Relaxed structures: CsPbBr3

Biaxial strain was applied to CsPbBr3 in the (001) plane. Positive strain is tensile. The atoms and the rest of the lattice relaxed, so that the only stress is the imposed one.

CsPbBr3 (P4/mbm), -1.2% biaxial strain in the (001) plane, relaxed in HSE06 (VASP):
{"group": "P4/mbm", "cell": {"a": 8.173, "c": 6.072}, "sites": [["Br", "2b", 0, 0, 0.5], ["Br", "4g", 0.1846, 0.6846, 0], ["Cs", "2c", 0, 0.5, 0.5], ["Pb", "2a", 0, 0, 0]]}

CsPbBr3 (P4/mbm), -1.2% biaxial strain in the (001) plane, relaxed in PBEsol (GPAW):
{"group": "P4/mbm", "cell": {"a": 8.007, "c": 6.008}, "sites": [["Br", "2b", 0, 0, 0.5], ["Br", "4g", 0.1789, 0.6789, 0], ["Cs", "2c", 0, 0.5, 0.5], ["Pb", "2a", 0, 0, 0]]}

CsPbBr3 (P4/mbm), -1.2% biaxial strain in the (001) plane, relaxed in r2SCAN (VASP):
{"group": "P4/mbm", "cell": {"a": 8.117, "c": 6.079}, "sites": [["Br", "2b", 0, 0, 0.5], ["Br", "4g", 0.1824, 0.6824, 0], ["Cs", "2c", 0, 0.5, 0.5], ["Pb", "2a", 0, 0, 0]]}

CsPbBr3 (P4/mbm), +1.2% biaxial strain in the (001) plane, relaxed in HSE06 (VASP):
{"group": "P4/mbm", "cell": {"a": 8.371, "c": 5.998}, "sites": [["Br", "2b", 0, 0, 0.5], ["Br", "4g", 0.1956, 0.6956, 0], ["Cs", "2c", 0, 0.5, 0.5], ["Pb", "2a", 0, 0, 0]]}

CsPbBr3 (P4/mbm), +1.2% biaxial strain in the (001) plane, relaxed in PBEsol (GPAW):
{"group": "P4/mbm", "cell": {"a": 8.202, "c": 5.937}, "sites": [["Br", "2b", 0, 0, 0.5], ["Br", "4g", 0.1898, 0.6898, 0], ["Cs", "2c", 0, 0.5, 0.5], ["Pb", "2a", 0, 0, 0]]}

CsPbBr3 (P4/mbm), +1.2% biaxial strain in the (001) plane, relaxed in r2SCAN (VASP):
{"group": "P4/mbm", "cell": {"a": 8.314, "c": 6.003}, "sites": [["Br", "2b", 0, 0, 0.5], ["Br", "4g", 0.1939, 0.6939, 0], ["Cs", "2c", 0, 0.5, 0.5], ["Pb", "2a", 0, 0, 0]]}

CsPbBr3 (P4/mbm), +2.4% biaxial strain in the (001) plane, relaxed in HSE06 (VASP):
{"group": "P4/mbm", "cell": {"a": 8.471, "c": 5.969}, "sites": [["Br", "2b", 0, 0, 0.5], ["Br", "4g", 0.2011, 0.7011, 0], ["Cs", "2c", 0, 0.5, 0.5], ["Pb", "2a", 0, 0, 0]]}

CsPbBr3 (P4/mbm), +2.4% biaxial strain in the (001) plane, relaxed in PBEsol (GPAW):
{"group": "P4/mbm", "cell": {"a": 8.299, "c": 5.907}, "sites": [["Br", "2b", 0, 0, 0.5], ["Br", "4g", 0.1957, 0.6957, 0], ["Cs", "2c", 0, 0.5, 0.5], ["Pb", "2a", 0, 0, 0]]}

CsPbBr3 (P4/mbm), +2.4% biaxial strain in the (001) plane, relaxed in r2SCAN (VASP):
{"group": "P4/mbm", "cell": {"a": 8.413, "c": 5.971}, "sites": [["Br", "2b", 0, 0, 0.5], ["Br", "4g", 0.1998, 0.6998, 0], ["Cs", "2c", 0, 0.5, 0.5], ["Pb", "2a", 0, 0, 0]]}

CsPbBr3 (P4/mbm), +2.4% biaxial strain in the (001) plane, other dimensions held, relaxed in HSE06 (VASP):
{"group": "P4/mbm", "cell": {"a": 8.471, "c": 6.034}, "sites": [["Br", "2b", 0, 0, 0.5], ["Br", "4g", 0.2002, 0.7002, 0], ["Cs", "2c", 0, 0.5, 0.5], ["Pb", "2a", 0, 0, 0]]}

CsPbBr3 (P4/mbm), +2.4% biaxial strain in the (001) plane, other dimensions held, relaxed in PBEsol (GPAW):
{"group": "P4/mbm", "cell": {"a": 8.299, "c": 5.971}, "sites": [["Br", "2b", 0, 0, 0.5], ["Br", "4g", 0.1946, 0.6946, 0], ["Cs", "2c", 0, 0.5, 0.5], ["Pb", "2a", 0, 0, 0]]}

CsPbBr3 (P4/mbm), +2.4% biaxial strain in the (001) plane, other dimensions held, relaxed in r2SCAN (VASP):
{"group": "P4/mbm", "cell": {"a": 8.413, "c": 6.04}, "sites": [["Br", "2b", 0, 0, 0.5], ["Br", "4g", 0.199, 0.699, 0], ["Cs", "2c", 0, 0.5, 0.5], ["Pb", "2a", 0, 0, 0]]}
